Relaxed structures from a DFT study of Mn on Al's site at the superlattice intrinsic stacking fault on (111) in Al3Sc (Pm-3m)

They can include metastable forms and reference structures, such as a clean host or a free molecule. Learned potentials proposed many of the starting structures, and made any amorphous part.

A guest at one site (Al89MnSc30, net moment 3.7 μB), relaxed in r2SCAN:
120
Lattice="8.6692 -5.0052 0 0 10.0104 0 -2.8897 -1.6684 23.5511" pbc="T T T"
Sc 5.78 -3.333 1.212
Al 1.453 -0.828 1.203
Al 4.332 -0.83 1.21
Al 7.233 -0.834 1.219
Al 0.005 1.67 1.211
Sc 2.894 1.672 1.208
Al 5.78 1.677 1.211
Al 1.45 4.175 1.21
Al 4.339 4.17 1.203
Al 7.23 4.178 1.212
Sc 0.002 6.679 1.212
Al 2.891 6.674 1.213
Al 7.229 -4.168 3.574
Sc 2.891 -1.663 3.569
Al 5.782 -1.663 3.574
Al 1.446 0.838 3.571
Al 4.338 0.838 3.573
Al 7.227 0.838 3.573
Sc 0.003 3.34 3.571
Al 2.893 3.343 3.572
Sc 5.781 3.342 3.568
Al 1.449 5.843 3.574
Al 4.335 5.842 3.571
Al 0.002 8.35 3.571
Al 4.335 -2.496 5.933
Al 7.229 -2.496 5.933
Sc 0.003 0.005 5.946
Al 2.893 0.003 5.932
Sc 5.782 0.005 5.948
Al 1.446 2.509 5.933
Al 4.34 2.509 5.932
Al 7.225 2.509 5.933
Al 0.003 5.008 5.934
Sc 2.892 5.01 5.947
Al 5.783 5.008 5.933
Al 1.45 7.514 5.931
Sc 5.785 -3.33 8.294
Al 1.456 -0.832 8.287
Al 4.331 -0.833 8.29
Al 7.236 -0.831 8.288
Al 0.004 1.683 8.287
Sc 2.895 1.675 8.293
Al 5.784 1.683 8.288
Al 1.441 4.173 8.289
Al 4.346 4.173 8.287
Al 7.221 4.172 8.289
Sc 0.005 6.68 8.294
Al 2.895 6.688 8.287
Al 7.299 -4.207 10.63
Al 5.781 -1.579 10.63
Al 1.378 0.799 10.632
Al 4.409 0.798 10.631
Al 7.156 0.799 10.633
Al 2.892 3.425 10.632
Al 1.519 5.803 10.631
Al 4.265 5.804 10.631
Al 0.003 8.429 10.631
Sc 2.893 -1.663 10.651
Sc 0.004 3.343 10.653
Sc 5.783 3.343 10.652
Al 2.892 -3.412 12.981
Sc 5.78 -3.332 12.954
Al -1.373 -0.789 12.977
Al 1.378 -0.789 12.98
Al 4.405 -0.789 12.981
Al 0.002 1.592 12.978
Al 5.781 1.591 12.982
Sc 2.892 1.673 12.959
Al -1.514 4.217 12.979
Al 1.517 4.218 12.981
Al 4.266 4.217 12.979
Sc 0.002 6.678 12.959
Al 4.341 -4.162 15.321
Al 0.003 -1.676 15.324
Sc 2.887 -1.664 15.323
Al 5.778 -1.672 15.324
Al -1.457 0.845 15.314
Al 1.457 0.842 15.321
Al 4.322 0.84 15.331
Sc 0.002 3.34 15.318
Al 2.891 3.336 15.322
Sc 5.78 3.338 15.317
Al -1.439 5.845 15.319
Al 1.437 5.853 15.331
Sc -0.02 0.018 17.626
Al 5.779 -4.997 17.681
Al 1.443 -2.467 17.727
Al 4.337 -2.499 17.68
Al 2.863 -0.008 17.726
Sc 5.78 0.003 17.667
Al -1.447 2.508 17.683
Al 1.451 2.503 17.68
Al 4.332 2.503 17.674
Al 0.004 5.016 17.673
Sc 2.892 5.012 17.667
Al -1.436 7.512 17.68
Al 2.863 -3.286 20.04
Sc 5.783 -3.332 20.042
Al -1.381 -0.83 20.038
Mn 1.449 -0.831 20.037
Al 4.281 -0.828 20.04
Al 0.033 1.621 20.037
Sc 2.917 1.715 20.042
Al 5.783 1.67 20.038
Al -1.452 4.162 20.038
Al 1.449 4.176 20.039
Al 4.344 4.192 20.038
Sc -0.021 6.636 20.043
Al 4.34 -4.168 22.397
Sc 2.915 -1.676 22.439
Al 5.786 -1.664 22.397
Al 0.031 -1.649 22.353
Al -1.44 0.838 22.399
Al 1.449 0.807 22.352
Al 4.335 0.839 22.399
Sc 0.004 3.339 22.397
Al 2.892 3.339 22.405
Sc 5.786 3.343 22.396
Al -1.439 5.847 22.407
Al 1.447 5.847 22.399

A guest at one site (Al89MnSc30, net moment 3.4 μB), relaxed in r2SCAN:
120
Lattice="8.6692 -5.0052 0 0 10.0104 0 -2.8897 -1.6684 23.5511" pbc="T T T"
Sc 5.779 -3.331 1.212
Al 1.443 -0.828 1.211
Al 4.334 -0.828 1.21
Al 7.224 -0.828 1.213
Al -0.001 1.674 1.212
Sc 2.889 1.674 1.212
Al 5.779 1.674 1.212
Al 1.445 4.177 1.211
Al 4.334 4.177 1.212
Al 7.224 4.177 1.211
Sc -0.001 6.68 1.212
Al 2.889 6.68 1.211
Al 7.226 -4.166 3.574
Sc 2.889 -1.663 3.569
Al 5.78 -1.661 3.575
Al 1.445 0.84 3.574
Al 4.336 0.839 3.574
Al 7.224 0.84 3.573
Sc 0.001 3.342 3.572
Al 2.89 3.343 3.575
Sc 5.779 3.341 3.572
Al 1.446 5.845 3.574
Al 4.335 5.844 3.574
Al 0 8.349 3.575
Al 4.337 -2.497 5.93
Al 7.229 -2.496 5.935
Al 2.891 0.003 5.934
Sc 5.783 0.006 5.946
Al 1.444 2.508 5.939
Al 4.339 2.509 5.936
Al 7.224 2.511 5.939
Al 0.003 5.009 5.937
Sc 2.891 5.009 5.947
Al 5.783 5.007 5.936
Al 1.449 7.516 5.933
Sc -0.001 0.007 5.951
Sc 5.783 -3.33 8.292
Al 1.448 -0.827 8.288
Al 4.337 -0.831 8.281
Al 7.238 -0.832 8.295
Al 0.005 1.671 8.309
Sc 2.894 1.67 8.301
Al 5.787 1.687 8.296
Al 1.439 4.168 8.299
Al 4.347 4.171 8.296
Al 7.231 4.177 8.312
Sc 0.01 6.683 8.299
Al 2.896 6.682 8.279
Al 7.307 -4.212 10.637
Sc 2.907 -1.671 10.608
Al 5.78 -1.584 10.636
Al 4.408 0.796 10.628
Al 7.152 0.798 10.628
Al 2.89 3.429 10.627
Al 1.52 5.804 10.628
Al 4.269 5.807 10.637
Al 1.395 0.776 10.672
Sc 0.001 3.34 10.674
Sc 5.784 3.346 10.674
Al 0.031 8.425 10.67
Al 2.867 -3.359 12.98
Sc 5.804 -3.346 12.953
Al -1.285 -0.794 12.977
Mn 1.444 -0.827 12.953
Al 4.347 -0.796 12.978
Al 0.052 1.519 12.977
Al 5.775 1.578 12.98
Sc 2.916 1.722 12.953
Al -1.537 4.204 12.98
Al 1.525 4.229 12.979
Al 4.265 4.244 12.98
Sc -0.029 6.632 12.953
Al 4.343 -4.158 15.315
Al 5.776 -1.675 15.318
Al 0.026 -1.649 15.272
Al -1.442 0.837 15.319
Al 1.446 0.809 15.27
Al 4.323 0.845 15.322
Sc -0.005 3.336 15.3
Al 2.886 3.332 15.327
Sc 5.781 3.347 15.3
Al 1.432 5.849 15.322
Al -1.439 5.851 15.325
Sc 2.899 -1.671 15.359
Al 5.781 -4.998 17.675
Al 1.434 -2.497 17.678
Al 4.341 -2.5 17.687
Sc 0 0.007 17.667
Al 2.885 0.015 17.677
Sc 5.776 0.007 17.663
Al -1.445 2.506 17.676
Al 1.446 2.504 17.666
Al 4.335 2.512 17.676
Al -0.003 5.008 17.676
Sc 2.887 5.013 17.663
Al -1.441 7.516 17.666
Al 2.889 -3.332 20.038
Sc 5.781 -3.33 20.044
Al -1.446 -0.827 20.037
Al 1.442 -0.826 20.038
Al 4.335 -0.826 20.04
Al 0 1.675 20.036
Sc 2.888 1.677 20.039
Al 5.779 1.676 20.034
Al -1.446 4.178 20.036
Al 1.444 4.178 20.035
Al 4.334 4.179 20.036
Sc -0.002 6.681 20.038
Al 4.334 -4.164 22.401
Al 0 -1.661 22.399
Sc 2.89 -1.661 22.401
Al 5.779 -1.66 22.4
Al -1.444 0.841 22.4
Al 1.444 0.841 22.4
Al 4.335 0.841 22.399
Sc 0 3.344 22.399
Al 2.89 3.344 22.399
Sc 5.779 3.344 22.4
Al -1.445 5.847 22.4
Al 1.445 5.846 22.398

A guest at one site (Al89MnSc30, net moment 3.5 μB), relaxed in r2SCAN:
120
Lattice="8.6692 -5.0052 0 0 10.0104 0 -2.8897 -1.6684 23.5511" pbc="T T T"
Sc 5.782 -3.333 1.213
Al 1.448 -0.829 1.211
Al 4.338 -0.83 1.21
Al 7.228 -0.831 1.211
Al 0.004 1.671 1.212
Sc 2.893 1.673 1.214
Al 5.782 1.672 1.211
Al 1.448 4.175 1.211
Al 4.338 4.176 1.211
Al 7.227 4.175 1.21
Sc 0.002 6.678 1.214
Al 2.893 6.678 1.213
Al 7.229 -4.168 3.574
Sc 2.892 -1.664 3.571
Al 5.782 -1.662 3.574
Al 1.447 0.838 3.573
Al 4.338 0.837 3.574
Al 7.226 0.839 3.574
Sc 0.003 3.342 3.571
Al 2.891 3.343 3.574
Sc 5.781 3.341 3.57
Al 1.448 5.844 3.575
Al 4.336 5.844 3.573
Al 0.002 8.348 3.575
Al 4.333 -2.494 5.935
Al 7.229 -2.495 5.934
Sc 0 0.004 5.947
Al 2.891 0.002 5.936
Sc 5.782 0.005 5.947
Al 1.445 2.51 5.937
Al 4.34 2.51 5.935
Al 7.223 2.509 5.936
Al 0.002 5.008 5.935
Sc 2.892 5.012 5.948
Al 5.781 5.007 5.936
Al 1.449 7.514 5.934
Sc 5.783 -3.327 8.296
Al 1.454 -0.832 8.289
Al 4.332 -0.831 8.294
Al 7.234 -0.831 8.292
Al 0.003 1.683 8.289
Sc 2.893 1.676 8.302
Al 5.783 1.682 8.292
Al 1.44 4.175 8.292
Al 4.345 4.175 8.29
Al 7.218 4.173 8.294
Sc 0.002 6.68 8.296
Al 2.892 6.691 8.291
Al 7.293 -4.21 10.634
Al 5.779 -1.576 10.644
Al 1.364 0.795 10.624
Al 4.415 0.795 10.631
Al 7.15 0.799 10.645
Al 2.888 3.438 10.624
Al 1.518 5.809 10.634
Al 4.267 5.808 10.634
Al -0.002 8.427 10.633
Sc 2.893 -1.657 10.656
Sc 0.002 3.343 10.653
Sc 5.778 3.34 10.658
Sc 2.87 1.685 12.906
Al 2.892 -3.416 12.975
Sc 5.78 -3.331 12.959
Al -1.369 -0.787 12.975
Al 1.378 -0.785 12.98
Al 4.385 -0.767 13.018
Al 0 1.594 12.985
Al 5.751 1.598 13.019
Al -1.518 4.219 12.982
Al 1.513 4.217 12.984
Al 4.264 4.215 12.979
Sc -0.001 6.678 12.959
Al 4.345 -4.163 15.321
Al 0.001 -1.674 15.323
Sc 2.866 -1.707 15.315
Al 5.752 -1.621 15.324
Al 1.516 0.843 15.317
Mn 4.338 0.836 15.289
Al -1.442 0.857 15.324
Sc -0.001 3.341 15.315
Al 2.921 3.278 15.319
Sc 5.805 3.382 15.314
Al -1.495 5.846 15.321
Al 1.43 5.831 15.324
Al 2.926 0.024 17.623
Al 4.337 2.468 17.624
Al 5.783 -5.003 17.683
Al 1.449 -2.499 17.684
Al 4.34 -2.498 17.676
Sc 0.009 0.006 17.661
Sc 5.805 -0.009 17.706
Al -1.441 2.504 17.676
Al 1.451 2.505 17.674
Al 0.006 5.009 17.676
Sc 2.895 5.004 17.661
Al -1.442 7.51 17.677
Al 2.894 -3.34 20.039
Sc 5.783 -3.334 20.042
Al -1.436 -0.827 20.039
Al 1.454 -0.828 20.028
Al 4.335 -0.83 20.038
Al 0.008 1.668 20.037
Sc 2.897 1.671 20.035
Al 5.782 1.675 20.037
Al -1.435 4.172 20.045
Al 1.454 4.174 20.038
Al 4.34 4.17 20.028
Sc 0.005 6.679 20.042
Al 4.338 -4.168 22.399
Al 0.005 -1.662 22.398
Sc 2.894 -1.664 22.398
Al 5.784 -1.664 22.401
Al -1.44 0.838 22.401
Al 1.45 0.838 22.399
Al 4.338 0.839 22.399
Sc 0.006 3.341 22.401
Al 2.895 3.342 22.398
Sc 5.784 3.342 22.398
Al -1.44 5.844 22.402
Al 1.45 5.843 22.4

A guest at one site (Al89MnSc30, net moment 3.6 μB), relaxed in r2SCAN:
120
Lattice="8.6692 -5.0052 0 0 10.0104 0 -2.8897 -1.6684 23.5511" pbc="T T T"
Sc 5.781 -3.332 1.21
Al 1.448 -0.83 1.211
Al 4.336 -0.831 1.208
Al 7.227 -0.83 1.212
Al 0.003 1.674 1.21
Sc 2.891 1.673 1.211
Al 5.783 1.672 1.212
Al 1.447 4.175 1.209
Al 4.336 4.177 1.211
Al 7.228 4.176 1.211
Sc 0.003 6.678 1.214
Al 2.893 6.678 1.21
Al 7.228 -4.167 3.573
Sc 2.892 -1.664 3.571
Al 5.782 -1.662 3.573
Al 1.447 0.839 3.571
Al 4.339 0.837 3.572
Al 7.226 0.838 3.573
Sc 0.002 3.342 3.572
Al 2.892 3.344 3.572
Sc 5.781 3.342 3.571
Al 1.449 5.843 3.573
Al 4.336 5.844 3.571
Al 0.002 8.349 3.574
Al 4.336 -2.497 5.933
Al 7.23 -2.496 5.933
Sc 0.002 0.005 5.946
Al 2.893 0.003 5.934
Sc 5.783 0.005 5.947
Al 1.445 2.509 5.934
Al 4.34 2.509 5.933
Al 7.224 2.51 5.935
Al 0.002 5.008 5.935
Sc 2.892 5.01 5.946
Al 5.782 5.007 5.934
Al 1.45 7.515 5.933
Sc 5.784 -3.33 8.294
Al 1.455 -0.831 8.288
Al 4.331 -0.832 8.291
Al 7.236 -0.832 8.291
Al 0.005 1.682 8.291
Sc 2.894 1.675 8.294
Al 5.783 1.683 8.288
Al 1.442 4.172 8.294
Al 4.345 4.174 8.288
Al 7.221 4.172 8.291
Sc 0.005 6.68 8.295
Al 2.895 6.687 8.289
Al 7.298 -4.208 10.632
Al 5.781 -1.58 10.632
Al 1.378 0.798 10.636
Al 4.405 0.8 10.633
Al 7.155 0.799 10.633
Al 2.893 3.424 10.635
Al 1.52 5.803 10.633
Al 4.268 5.804 10.632
Al 0.003 8.429 10.632
Sc 2.892 -1.662 10.652
Sc 0.003 3.342 10.664
Sc 5.782 3.343 10.652
Al 2.896 -3.411 12.976
Sc 5.785 -3.332 12.958
Al -1.373 -0.793 12.975
Al 1.376 -0.786 12.988
Al 4.402 -0.787 12.98
Al 0.006 1.579 12.983
Al 5.779 1.594 12.981
Sc 2.889 1.674 12.963
Al -1.527 4.225 12.977
Al 1.529 4.219 12.982
Al 4.264 4.217 12.987
Sc 0.003 6.675 12.958
Al 4.341 -4.165 15.314
Al 0.002 -1.669 15.316
Sc 2.89 -1.663 15.318
Al 5.777 -1.672 15.328
Al -1.446 0.842 15.324
Al 4.328 0.841 15.324
Sc 5.777 3.339 15.318
Sc -0.02 3.352 15.268
Al -1.438 5.85 15.325
Al 1.441 5.843 15.324
Al 1.45 0.875 15.369
Al 2.86 3.318 15.371
Al 5.782 -4.997 17.676
Al 1.444 -2.501 17.677
Al 4.348 -2.485 17.678
Sc -0.022 -0.037 17.663
Sc 5.781 0.005 17.666
Al 2.863 0.056 17.679
Al -1.385 2.506 17.676
Mn 1.446 2.508 17.678
Al 4.277 2.506 17.679
Al 0.032 4.96 17.674
Sc 2.916 5.051 17.663
Al -1.448 7.496 17.677
Al 2.891 -3.339 20.042
Sc 5.785 -3.33 20.039
Al -1.438 -0.825 20.042
Al 1.445 -0.825 20.035
Al 4.34 -0.832 20.034
Al 0.031 1.688 19.989
Al 5.786 1.671 20.034
Al 1.449 4.144 19.988
Al -1.441 4.175 20.034
Al 4.332 4.176 20.035
Sc 0.002 6.676 20.039
Sc 2.914 1.66 20.08
Al 4.341 -4.163 22.402
Al 0.002 -1.667 22.402
Sc 2.893 -1.663 22.398
Al 5.785 -1.665 22.399
Al -1.436 0.84 22.391
Al 1.443 0.839 22.4
Al 4.345 0.836 22.407
Sc 0.005 3.341 22.395
Al 2.891 3.347 22.399
Sc 5.783 3.343 22.397
Al -1.438 5.844 22.4
Al 1.45 5.839 22.391

A guest at one site (Al89MnSc30, net moment 3.6 μB), relaxed in r2SCAN:
120
Lattice="8.6692 -5.0052 0 0 10.0104 0 -2.8897 -1.6684 23.5511" pbc="T T T"
Sc 5.782 -3.334 1.21
Al 1.444 -0.83 1.21
Al 4.34 -0.827 1.216
Al 7.226 -0.827 1.21
Al 0.001 1.669 1.216
Sc 2.895 1.673 1.21
Al 5.811 1.688 1.164
Al 7.228 4.143 1.161
Al 1.45 4.173 1.206
Al 4.339 4.175 1.21
Al 2.896 6.677 1.208
Sc 0.025 6.664 1.252
Al 7.231 -4.173 3.565
Sc 2.893 -1.663 3.569
Al 5.782 -1.665 3.575
Al 1.45 0.841 3.574
Al 4.345 0.84 3.565
Al 7.221 0.838 3.572
Sc 0.002 3.341 3.569
Al 2.895 3.341 3.573
Sc 5.785 3.341 3.566
Al 1.456 5.839 3.581
Al 4.34 5.843 3.572
Al 0.001 8.354 3.573
Al 4.337 -2.496 5.934
Al 7.23 -2.497 5.931
Sc 0.002 0.005 5.944
Al 2.894 0.004 5.932
Sc 5.782 0.005 5.945
Al 1.447 2.508 5.934
Al 4.341 2.509 5.931
Al 7.225 2.51 5.933
Al 0.004 5.007 5.934
Sc 2.894 5.009 5.948
Al 5.784 5.007 5.932
Al 1.452 7.515 5.933
Sc 5.785 -3.33 8.295
Al 1.457 -0.832 8.287
Al 4.332 -0.833 8.289
Al 7.237 -0.832 8.287
Al 0.005 1.682 8.286
Sc 2.895 1.675 8.296
Al 5.785 1.683 8.287
Al 1.442 4.172 8.29
Al 4.347 4.173 8.287
Al 7.221 4.172 8.288
Sc 0.005 6.68 8.295
Al 2.895 6.688 8.287
Al 7.3 -4.208 10.63
Al 5.783 -1.58 10.63
Al 1.377 0.798 10.631
Al 4.41 0.797 10.631
Al 7.156 0.798 10.631
Al 2.893 3.425 10.631
Al 1.52 5.803 10.631
Al 4.267 5.804 10.631
Al 0.003 8.43 10.63
Sc 2.893 -1.663 10.652
Sc 0.004 3.342 10.652
Sc 5.784 3.342 10.653
Al 2.892 -3.413 12.981
Sc 5.782 -3.333 12.956
Al -1.373 -0.789 12.98
Al 1.376 -0.789 12.981
Al 4.407 -0.79 12.98
Al 0.003 1.59 12.98
Al 5.782 1.591 12.981
Sc 2.892 1.672 12.956
Al -1.514 4.216 12.979
Al 1.518 4.217 12.979
Al 4.266 4.217 12.981
Sc 0.002 6.677 12.955
Al 4.344 -4.161 15.322
Al 0 -1.674 15.325
Sc 2.89 -1.666 15.319
Al 5.779 -1.673 15.325
Al -1.452 0.841 15.323
Al 1.452 0.842 15.32
Al 4.329 0.841 15.324
Sc -0.001 3.34 15.315
Al 2.889 3.334 15.322
Sc 5.78 3.34 15.319
Al -1.437 5.848 15.322
Al 1.438 5.848 15.323
Al 5.782 -4.995 17.676
Al 1.44 -2.502 17.677
Al 4.336 -2.494 17.685
Sc 0.002 0.003 17.666
Al 2.893 0.002 17.679
Sc 5.779 0.005 17.669
Al -1.449 2.507 17.679
Al 1.442 2.51 17.67
Al 4.34 2.506 17.68
Al -0.001 5.014 17.678
Sc 2.893 5.01 17.666
Al -1.447 7.51 17.686
Al 2.893 -3.329 20.033
Sc 5.781 -3.33 20.044
Al -1.445 -0.832 20.033
Al 1.449 -0.827 20.04
Al -0.002 1.673 20.041
Sc 2.869 1.687 20.003
Al -1.447 4.178 20.04
Al 1.445 4.179 20.043
Al 4.336 4.174 20.04
Sc 0 6.678 20.044
Al 4.336 -0.796 20.088
Al 5.753 1.657 20.086
Al 4.337 -4.166 22.402
Al 0.003 -1.663 22.4
Sc 2.869 -1.704 22.4
Al 5.753 -1.616 22.402
Al 1.505 0.839 22.4
Mn 4.337 0.838 22.399
Al -1.434 0.853 22.4
Sc 0.003 3.342 22.399
Al 2.922 3.294 22.399
Sc 5.806 3.383 22.399
Al -1.5 5.845 22.402
Al 1.44 5.83 22.4
